Relaxed structures from a DFT study of Cl at the Σ5 (310)[001] symmetric tilt grain boundary in bcc Mo

They can include metastable forms and reference structures, such as a clean host or a free molecule. Learned potentials proposed many of the starting structures, and made any amorphous part.

A periodic cell (ClMo129), relaxed in r2SCAN with the first 15 atoms held:
130
Lattice="7.8769 4.9818 0 -7.8769 4.9818 0 0 0 26.3914" pbc="T T T"
Mo -4.726 4.444 0
Mo -1.575 4.444 0
Mo 1.575 4.444 0
Mo 4.726 4.444 0
Mo 0 9.426 0
Mo -1.998 1.502 1.194
Mo 1.153 1.502 1.194
Mo -3.573 6.484 1.194
Mo -0.422 6.484 1.194
Mo 2.728 6.484 1.194
Mo -1.153 1.502 25.198
Mo 1.998 1.502 25.198
Mo -2.728 6.484 25.198
Mo 0.422 6.484 25.198
Mo 3.573 6.484 25.198
Mo -3.464 3.495 2.112
Mo -0.312 3.495 2.111
Mo 2.838 3.497 2.112
Mo -1.888 8.479 2.11
Mo 1.262 8.478 2.112
Mo -0.328 0.484 3.11
Mo -5.055 5.466 3.104
Mo -1.903 5.467 3.107
Mo 1.248 5.464 3.103
Mo 4.398 5.465 3.11
Mo -1.89 2.492 4.114
Mo 1.261 2.492 4.113
Mo -3.467 7.472 4.116
Mo -0.315 7.472 4.114
Mo 2.837 7.475 4.114
Mo -6.609 4.48 5.102
Mo -3.461 4.474 5.098
Mo -0.311 4.472 5.095
Mo 2.841 4.478 5.104
Mo 5.992 4.478 5.096
Mo -0.31 1.482 6.097
Mo -5.033 6.464 6.086
Mo -1.883 6.46 6.09
Mo 1.268 6.461 6.078
Mo 4.421 6.464 6.094
Mo -5.029 3.475 7.1
Mo -1.881 3.478 7.097
Mo 1.274 3.474 7.1
Mo 4.421 3.48 7.089
Mo -0.306 8.459 7.079
Mo -6.61 5.465 8.105
Mo -3.458 5.468 8.081
Mo -0.287 5.459 8.067
Mo 2.869 5.463 8.107
Mo 6.001 5.472 8.104
Mo 1.29 7.446 9.049
Mo -1.873 7.482 9.031
Mo -3.441 2.47 9.081
Mo -0.301 2.475 9.082
Mo 2.857 2.466 9.08
Mo -5.029 4.478 10.075
Mo -1.887 4.465 10.08
Mo 1.294 4.466 10.07
Mo 4.436 4.478 10.1
Mo -0.297 9.468 10.054
Mo -0.231 6.436 10.955
Mo -3.432 6.477 11.045
Mo -1.849 1.45 11.117
Mo 1.292 1.474 11.08
Mo 2.875 6.444 11.088
Mo -3.541 3.47 11.985
Mo -0.368 3.488 11.986
Mo 2.73 3.479 12.02
Mo 1.25 8.491 11.958
Cl -1.78 7.679 12.264
Mo 0.042 0.579 13.226
Mo -4.701 5.535 13.218
Mo 1.549 5.54 13.19
Mo 4.734 5.483 13.242
Mo -1.549 5.497 13.282
Mo -2.786 3.472 14.392
Mo 0.366 3.493 14.406
Mo 3.476 3.507 14.442
Mo -1.317 8.498 14.414
Mo 1.948 8.466 14.384
Mo -1.294 1.5 15.316
Mo 1.85 1.489 15.31
Mo 0.266 6.5 15.304
Mo 3.439 6.474 15.28
Mo -2.91 6.458 15.356
Mo -4.442 4.494 16.315
Mo -1.283 4.503 16.319
Mo 1.868 4.514 16.32
Mo 5.028 4.499 16.324
Mo 0.288 9.486 16.299
Mo -2.859 2.488 17.316
Mo 0.29 2.492 17.319
Mo 3.436 2.493 17.337
Mo -1.284 7.481 17.318
Mo 1.863 7.479 17.32
Mo -6.006 5.493 18.304
Mo -2.854 5.484 18.31
Mo 0.294 5.492 18.302
Mo 3.444 5.497 18.299
Mo 6.598 5.492 18.301
Mo -4.426 3.498 19.295
Mo -1.276 3.498 19.297
Mo 1.873 3.501 19.298
Mo 5.029 3.498 19.3
Mo 0.303 8.481 19.29
Mo 0.304 1.497 20.304
Mo -4.424 6.478 20.306
Mo -1.271 6.48 20.301
Mo 1.88 6.479 20.303
Mo 5.029 6.479 20.305
Mo -5.992 4.487 21.295
Mo -2.841 4.487 21.297
Mo 0.31 4.488 21.295
Mo 3.46 4.488 21.295
Mo 6.611 4.487 21.296
Mo -1.262 2.502 22.28
Mo 1.889 2.501 22.279
Mo -2.837 7.483 22.281
Mo 0.314 7.484 22.278
Mo 3.464 7.484 22.278
Mo 0.326 0.491 23.284
Mo -4.4 5.473 23.285
Mo -1.249 5.473 23.283
Mo 1.901 5.473 23.282
Mo 5.052 5.473 23.284
Mo -2.84 3.5 24.284
Mo 0.311 3.501 24.284
Mo 3.462 3.5 24.282
Mo -1.265 8.483 24.283
Mo 1.885 8.481 24.282

A slab (ClMo130), relaxed in r2SCAN with the first 15 atoms held:
131
Lattice="7.8769 4.9818 0 -7.8769 4.9818 0 0 0 37.72" pbc="T T F"
Mo -1.161 1.522 17.173
Mo 1.989 1.522 17.173
Mo -2.737 6.504 17.173
Mo 0.414 6.504 17.173
Mo 3.565 6.504 17.173
Mo -4.721 4.457 18.357
Mo -1.57 4.457 18.357
Mo 1.581 4.457 18.357
Mo 4.732 4.457 18.357
Mo 0.005 9.439 18.357
Mo -1.973 1.498 19.564
Mo 1.178 1.498 19.564
Mo -3.548 6.48 19.564
Mo -0.397 6.48 19.564
Mo 2.754 6.48 19.564
Mo -2.824 3.407 6.493
Mo 0.327 3.407 6.493
Mo 3.478 3.407 6.493
Mo -1.248 8.389 6.493
Mo 1.902 8.389 6.493
Mo -1.252 1.571 7.282
Mo 1.899 1.571 7.282
Mo -2.827 6.553 7.282
Mo 0.324 6.553 7.282
Mo 3.474 6.553 7.282
Mo -4.404 4.505 8.246
Mo -1.253 4.505 8.246
Mo 1.898 4.505 8.246
Mo 5.049 4.505 8.246
Mo 0.323 9.486 8.246
Mo -2.825 2.498 9.29
Mo 0.326 2.498 9.29
Mo 3.476 2.498 9.29
Mo -1.25 7.48 9.29
Mo 1.901 7.48 9.29
Mo -5.977 5.486 10.256
Mo -2.826 5.486 10.256
Mo 0.324 5.486 10.256
Mo 3.475 5.486 10.257
Mo 6.626 5.486 10.256
Mo -4.399 3.505 11.27
Mo -1.249 3.505 11.27
Mo 1.902 3.505 11.27
Mo 5.053 3.505 11.27
Mo 0.327 8.486 11.27
Mo 0.32 1.515 12.265
Mo -4.406 6.497 12.265
Mo -1.255 6.497 12.265
Mo 1.896 6.497 12.265
Mo 5.046 6.497 12.265
Mo -5.981 4.505 13.257
Mo -2.831 4.505 13.257
Mo 0.32 4.505 13.257
Mo 3.471 4.505 13.257
Mo 6.622 4.505 13.257
Mo -1.253 2.519 14.249
Mo 1.898 2.519 14.249
Mo -2.828 7.501 14.249
Mo 0.323 7.501 14.249
Mo 3.473 7.501 14.249
Mo 0.328 0.51 15.247
Mo -4.399 5.492 15.247
Mo -1.248 5.492 15.247
Mo 1.903 5.492 15.247
Mo 5.054 5.492 15.247
Mo -2.841 3.52 16.249
Mo 0.31 3.52 16.249
Mo 3.461 3.52 16.249
Mo -1.265 8.502 16.249
Mo 1.886 8.501 16.249
Mo -3.456 3.493 20.468
Mo -0.305 3.494 20.467
Mo 2.845 3.494 20.466
Mo -1.881 8.475 20.468
Mo 1.27 8.475 20.468
Mo -0.319 0.481 21.474
Mo -5.045 5.462 21.474
Mo -1.895 5.462 21.474
Mo 1.256 5.462 21.473
Mo 4.407 5.462 21.474
Mo -1.888 2.494 22.485
Mo 1.263 2.494 22.486
Mo -3.464 7.476 22.485
Mo -0.313 7.475 22.485
Mo 2.838 7.475 22.485
Mo -6.61 4.478 23.46
Mo -3.46 4.479 23.461
Mo -0.309 4.478 23.461
Mo 2.843 4.478 23.461
Mo 5.994 4.479 23.461
Mo -0.308 1.487 24.459
Mo -5.035 6.469 24.459
Mo -1.885 6.469 24.46
Mo 1.266 6.469 24.455
Mo 4.418 6.47 24.46
Mo -5.042 3.487 25.465
Mo -1.893 3.486 25.463
Mo 1.259 3.487 25.464
Mo 4.412 3.486 25.463
Mo -0.316 8.469 25.465
Mo -6.617 5.472 26.45
Mo -3.463 5.474 26.454
Mo -0.314 5.474 26.452
Mo 2.833 5.474 26.453
Mo 5.982 5.474 26.454
Mo -3.462 2.472 27.458
Mo -0.316 2.472 27.455
Mo 2.846 2.473 27.455
Mo -1.885 7.453 27.457
Mo 1.265 7.454 27.453
Mo -5.03 4.471 28.437
Mo -1.886 4.465 28.436
Mo 1.265 4.462 28.428
Mo 4.416 4.465 28.436
Mo -0.317 9.452 28.437
Mo -1.884 1.49 29.484
Mo 1.265 1.491 29.462
Mo -3.464 6.473 29.484
Mo -0.322 6.463 29.479
Mo 2.852 6.464 29.48
Mo -0.324 3.534 30.428
Mo 2.844 3.534 30.428
Mo -3.481 3.56 30.437
Mo -1.877 8.541 30.438
Mo 1.259 8.495 30.377
Mo -1.903 5.379 31.229
Mo 1.265 5.375 31.217
Mo 4.431 5.378 31.229
Mo -0.236 0.418 31.299
Mo -5.11 5.402 31.297
Cl -6.612 5.748 33.269

A slab (ClMo130), relaxed in r2SCAN with the first 15 atoms held:
131
Lattice="7.8769 4.9818 0 -7.8769 4.9818 0 0 0 37.72" pbc="T T F"
Mo -1.161 1.522 17.173
Mo 1.989 1.522 17.173
Mo -2.737 6.504 17.173
Mo 0.414 6.504 17.173
Mo 3.565 6.504 17.173
Mo -4.721 4.457 18.357
Mo -1.57 4.457 18.357
Mo 1.581 4.457 18.357
Mo 4.732 4.457 18.357
Mo 0.005 9.439 18.357
Mo -1.973 1.498 19.564
Mo 1.178 1.498 19.564
Mo -3.548 6.48 19.564
Mo -0.397 6.48 19.564
Mo 2.754 6.48 19.564
Cl 1.901 2.413 4.758
Mo -2.82 3.44 6.508
Mo 0.307 3.404 6.466
Mo 3.5 3.403 6.467
Mo 1.903 8.348 6.483
Mo -1.253 8.422 6.507
Mo 1.9 1.498 7.255
Mo -1.245 1.591 7.298
Mo 0.322 6.536 7.288
Mo 3.477 6.536 7.288
Mo -2.834 6.572 7.298
Mo -4.403 4.495 8.242
Mo 1.897 4.507 8.248
Mo 0.323 9.476 8.242
Mo -1.276 4.525 8.267
Mo 5.073 4.525 8.266
Mo -2.823 2.501 9.296
Mo 0.333 2.5 9.269
Mo 3.47 2.5 9.269
Mo -1.253 7.483 9.295
Mo 1.901 7.473 9.291
Mo -5.977 5.493 10.242
Mo -2.829 5.49 10.267
Mo 0.322 5.485 10.257
Mo 3.478 5.485 10.258
Mo 6.629 5.49 10.266
Mo -4.403 3.507 11.271
Mo -1.251 3.509 11.272
Mo 1.902 3.504 11.266
Mo 5.055 3.509 11.272
Mo 0.33 8.489 11.271
Mo 0.322 1.516 12.258
Mo -4.408 6.498 12.258
Mo -1.255 6.498 12.268
Mo 1.896 6.496 12.263
Mo 5.046 6.498 12.268
Mo -5.981 4.504 13.256
Mo -2.831 4.504 13.259
Mo 0.321 4.505 13.258
Mo 3.47 4.505 13.258
Mo 6.622 4.504 13.259
Mo -1.252 2.518 14.248
Mo 1.898 2.517 14.248
Mo -2.829 7.5 14.249
Mo 3.474 7.501 14.25
Mo 0.323 7.501 14.25
Mo 0.328 0.511 15.246
Mo -4.399 5.492 15.247
Mo -1.248 5.491 15.247
Mo 1.903 5.491 15.246
Mo 5.054 5.491 15.247
Mo -2.841 3.519 16.25
Mo 0.31 3.52 16.249
Mo 3.46 3.52 16.248
Mo -1.266 8.501 16.25
Mo 1.885 8.501 16.248
Mo -3.456 3.494 20.467
Mo -0.305 3.494 20.467
Mo 2.846 3.494 20.467
Mo -1.88 8.476 20.467
Mo 1.271 8.476 20.467
Mo -0.319 0.481 21.474
Mo -5.045 5.463 21.474
Mo -1.894 5.463 21.474
Mo 1.257 5.463 21.474
Mo 4.407 5.463 21.474
Mo -1.888 2.494 22.485
Mo 1.263 2.494 22.485
Mo -3.463 7.476 22.485
Mo -0.312 7.476 22.485
Mo 2.838 7.476 22.485
Mo -6.61 4.48 23.461
Mo -3.459 4.48 23.461
Mo -0.308 4.48 23.461
Mo 2.843 4.48 23.461
Mo 5.993 4.48 23.461
Mo -0.309 1.489 24.459
Mo -5.035 6.471 24.459
Mo -1.884 6.471 24.459
Mo 1.267 6.471 24.459
Mo 4.417 6.471 24.46
Mo -5.042 3.487 25.462
Mo -1.891 3.487 25.462
Mo 1.26 3.487 25.462
Mo 4.41 3.487 25.462
Mo -0.316 8.469 25.462
Mo -6.617 5.473 26.452
Mo -3.466 5.473 26.452
Mo -0.315 5.473 26.452
Mo 2.836 5.473 26.452
Mo 5.987 5.473 26.452
Mo -3.461 2.473 27.462
Mo -0.31 2.473 27.462
Mo 2.841 2.473 27.462
Mo -1.886 7.455 27.462
Mo 1.265 7.455 27.462
Mo -5.036 4.469 28.431
Mo -1.885 4.469 28.431
Mo 1.266 4.469 28.431
Mo 4.416 4.469 28.431
Mo -0.31 9.45 28.431
Mo -1.886 1.494 29.476
Mo 1.265 1.494 29.476
Mo -3.461 6.476 29.476
Mo -0.31 6.476 29.476
Mo 2.841 6.476 29.476
Mo -3.466 3.541 30.438
Mo -0.315 3.541 30.438
Mo 2.836 3.541 30.438
Mo -1.891 8.523 30.438
Mo 1.26 8.523 30.438
Mo -0.311 0.397 31.228
Mo -5.037 5.379 31.228
Mo -1.886 5.379 31.228
Mo 1.265 5.379 31.228
Mo 4.416 5.379 31.228

A slab (ClMo130), relaxed in r2SCAN with the first 15 atoms held:
131
Lattice="7.8769 4.9818 0 -7.8769 4.9818 0 0 0 37.72" pbc="T T F"
Mo -1.161 1.522 17.173
Mo 1.989 1.522 17.173
Mo -2.737 6.504 17.173
Mo 0.414 6.504 17.173
Mo 3.565 6.504 17.173
Mo -4.721 4.457 18.357
Mo -1.57 4.457 18.357
Mo 1.581 4.457 18.357
Mo 4.732 4.457 18.357
Mo 0.005 9.439 18.357
Mo -1.973 1.498 19.564
Mo 1.178 1.498 19.564
Mo -3.548 6.48 19.564
Mo -0.397 6.48 19.564
Mo 2.754 6.48 19.564
Cl -5.986 5.311 4.82
Mo -2.837 3.402 6.485
Mo 0.302 3.464 6.497
Mo 3.501 3.463 6.498
Mo -1.237 8.384 6.486
Mo 1.902 8.515 6.464
Mo 1.899 1.538 7.195
Mo -1.27 1.589 7.306
Mo -2.81 6.571 7.306
Mo 0.328 6.567 7.284
Mo 3.47 6.566 7.284
Mo -1.251 4.504 8.245
Mo 1.898 4.5 8.235
Mo 5.047 4.504 8.246
Mo -4.393 4.503 8.267
Mo 0.31 9.484 8.268
Mo -2.816 2.492 9.291
Mo 0.331 2.494 9.279
Mo 3.47 2.494 9.28
Mo -1.259 7.474 9.292
Mo 1.901 7.479 9.285
Mo -5.977 5.5 10.245
Mo -2.821 5.489 10.274
Mo 0.325 5.487 10.257
Mo 3.473 5.488 10.257
Mo 6.621 5.488 10.273
Mo -4.4 3.507 11.274
Mo -1.246 3.509 11.27
Mo 1.902 3.504 11.264
Mo 5.05 3.509 11.27
Mo 0.327 8.489 11.274
Mo 0.321 1.517 12.263
Mo -4.406 6.499 12.263
Mo -1.254 6.499 12.266
Mo 1.896 6.498 12.264
Mo 5.045 6.498 12.266
Mo -5.982 4.507 13.252
Mo -2.833 4.504 13.261
Mo 0.319 4.505 13.256
Mo 3.471 4.505 13.256
Mo 6.624 4.504 13.261
Mo -1.252 2.519 14.248
Mo 1.898 2.518 14.249
Mo -2.828 7.5 14.248
Mo 0.324 7.5 14.25
Mo 3.473 7.5 14.251
Mo 0.328 0.51 15.246
Mo -4.398 5.492 15.247
Mo -1.247 5.492 15.249
Mo 1.904 5.491 15.247
Mo 5.054 5.492 15.249
Mo 0.31 3.519 16.248
Mo 3.461 3.519 16.249
Mo 1.886 8.502 16.246
Mo -2.84 3.519 16.251
Mo -1.265 8.501 16.251
Mo -3.454 3.493 20.467
Mo -0.303 3.493 20.467
Mo 2.847 3.493 20.467
Mo -1.879 8.475 20.467
Mo 1.272 8.475 20.467
Mo -0.317 0.48 21.474
Mo -5.043 5.462 21.474
Mo -1.892 5.462 21.474
Mo 1.259 5.462 21.474
Mo 4.409 5.462 21.474
Mo -1.885 2.494 22.485
Mo 1.266 2.494 22.485
Mo -3.46 7.475 22.485
Mo -0.31 7.475 22.485
Mo 2.841 7.475 22.485
Mo -6.606 4.479 23.461
Mo -3.455 4.479 23.461
Mo -0.304 4.479 23.461
Mo 2.846 4.479 23.461
Mo 5.997 4.479 23.461
Mo -0.304 1.488 24.46
Mo -5.03 6.47 24.459
Mo -1.879 6.47 24.459
Mo 1.271 6.47 24.46
Mo 4.422 6.47 24.46
Mo -5.037 3.486 25.462
Mo -1.886 3.486 25.462
Mo 1.265 3.486 25.462
Mo 4.416 3.486 25.462
Mo -0.311 8.467 25.462
Mo -6.611 5.472 26.452
Mo -3.46 5.472 26.452
Mo -0.309 5.472 26.452
Mo 2.842 5.472 26.452
Mo 5.992 5.472 26.452
Mo -3.455 2.472 27.462
Mo -0.304 2.472 27.462
Mo 2.847 2.472 27.462
Mo -1.879 7.454 27.462
Mo 1.272 7.453 27.462
Mo -5.029 4.467 28.43
Mo -1.878 4.467 28.43
Mo 1.273 4.467 28.43
Mo 4.423 4.467 28.43
Mo -0.303 9.449 28.431
Mo -1.878 1.492 29.476
Mo 1.272 1.492 29.476
Mo -3.454 6.474 29.476
Mo -0.303 6.474 29.476
Mo 2.848 6.474 29.476
Mo -3.458 3.539 30.438
Mo -0.308 3.539 30.438
Mo 2.843 3.539 30.438
Mo -1.883 8.521 30.438
Mo 1.268 8.521 30.438
Mo -0.303 0.395 31.228
Mo -5.029 5.377 31.228
Mo -1.878 5.377 31.228
Mo 1.273 5.377 31.228
Mo 4.423 5.377 31.228

A slab (ClMo129), relaxed in r2SCAN with the first 15 atoms held:
130
Lattice="7.8769 4.9818 0 -7.8769 4.9818 0 0 0 37.72" pbc="T T F"
Mo -1.161 1.522 17.173
Mo 1.989 1.522 17.173
Mo -2.737 6.504 17.173
Mo 0.414 6.504 17.173
Mo 3.565 6.504 17.173
Mo -4.721 4.457 18.357
Mo -1.57 4.457 18.357
Mo 1.581 4.457 18.357
Mo 4.732 4.457 18.357
Mo 0.005 9.439 18.357
Mo -1.973 1.498 19.564
Mo 1.178 1.498 19.564
Mo -3.548 6.48 19.564
Mo -0.397 6.48 19.564
Mo 2.754 6.48 19.564
Cl 3.568 7.239 4.938
Mo 3.442 3.332 6.466
Mo 0.349 3.43 6.499
Mo -2.846 3.473 6.477
Mo -1.267 8.459 6.519
Mo -1.223 1.603 7.336
Mo 1.901 1.568 7.288
Mo -2.843 6.534 7.305
Mo 3.503 6.486 7.33
Mo 0.249 6.552 7.387
Mo 1.911 4.494 8.231
Mo 5.052 4.512 8.231
Mo -4.363 4.501 8.269
Mo -1.216 4.546 8.266
Mo 0.311 9.49 8.278
Mo 1.912 7.486 9.219
Mo -2.836 2.484 9.279
Mo 0.327 2.511 9.292
Mo 3.472 2.499 9.291
Mo -1.235 7.472 9.297
Mo -5.981 5.474 10.252
Mo -2.829 5.481 10.257
Mo 0.324 5.492 10.291
Mo 3.473 5.495 10.286
Mo 6.629 5.483 10.258
Mo -4.405 3.499 11.266
Mo -1.251 3.503 11.27
Mo 1.905 3.504 11.273
Mo 5.056 3.507 11.263
Mo 0.332 8.484 11.275
Mo 1.9 6.497 12.249
Mo 0.325 1.514 12.261
Mo -4.407 6.492 12.261
Mo -1.25 6.497 12.276
Mo 5.045 6.495 12.27
Mo -5.98 4.503 13.261
Mo -2.831 4.506 13.252
Mo 0.321 4.499 13.263
Mo 3.472 4.497 13.263
Mo 6.621 4.507 13.253
Mo -1.251 2.518 14.249
Mo -2.83 7.5 14.249
Mo 0.321 7.497 14.245
Mo 3.474 7.496 14.243
Mo 1.899 2.515 14.252
Mo 0.329 0.509 15.246
Mo -4.396 5.49 15.246
Mo 1.905 5.493 15.247
Mo -1.244 5.491 15.253
Mo 5.054 5.49 15.252
Mo -2.84 3.519 16.247
Mo 0.311 3.518 16.248
Mo 3.463 3.519 16.247
Mo -1.262 8.501 16.246
Mo 1.888 8.501 16.25
Mo -3.457 3.494 20.467
Mo -0.306 3.493 20.467
Mo 2.845 3.493 20.466
Mo -1.881 8.475 20.466
Mo 1.27 8.475 20.466
Mo -0.32 0.48 21.474
Mo -5.046 5.462 21.474
Mo -1.895 5.463 21.474
Mo 1.256 5.463 21.473
Mo 4.406 5.463 21.474
Mo -1.889 2.494 22.485
Mo 1.262 2.494 22.485
Mo -3.464 7.476 22.485
Mo -0.314 7.476 22.485
Mo 2.837 7.476 22.485
Mo -6.611 4.479 23.461
Mo -3.46 4.479 23.461
Mo -0.309 4.479 23.461
Mo 2.842 4.479 23.461
Mo 5.992 4.479 23.461
Mo -0.31 1.488 24.459
Mo -5.036 6.471 24.459
Mo -1.886 6.471 24.459
Mo 1.265 6.47 24.459
Mo 4.416 6.47 24.46
Mo -5.044 3.486 25.462
Mo -1.893 3.486 25.462
Mo 1.258 3.486 25.462
Mo 4.409 3.486 25.462
Mo -0.317 8.468 25.462
Mo -6.618 5.472 26.452
Mo -3.468 5.472 26.452
Mo -0.317 5.472 26.452
Mo 2.834 5.472 26.452
Mo 5.985 5.472 26.452
Mo -3.463 2.472 27.462
Mo -0.312 2.472 27.462
Mo 2.839 2.472 27.462
Mo -1.887 7.454 27.462
Mo 1.263 7.454 27.462
Mo -5.038 4.467 28.431
Mo -1.887 4.467 28.43
Mo 1.264 4.467 28.431
Mo 4.415 4.467 28.43
Mo -0.312 9.449 28.431
Mo -1.888 1.492 29.476
Mo 1.263 1.492 29.476
Mo -3.463 6.474 29.476
Mo -0.312 6.474 29.476
Mo 2.838 6.474 29.476
Mo -3.468 3.54 30.438
Mo -0.317 3.54 30.438
Mo 2.833 3.54 30.438
Mo -1.893 8.522 30.438
Mo 1.258 8.522 30.438
Mo -0.313 0.395 31.228
Mo -5.039 5.377 31.228
Mo -1.888 5.377 31.228
Mo 1.263 5.377 31.228
Mo 4.413 5.377 31.228
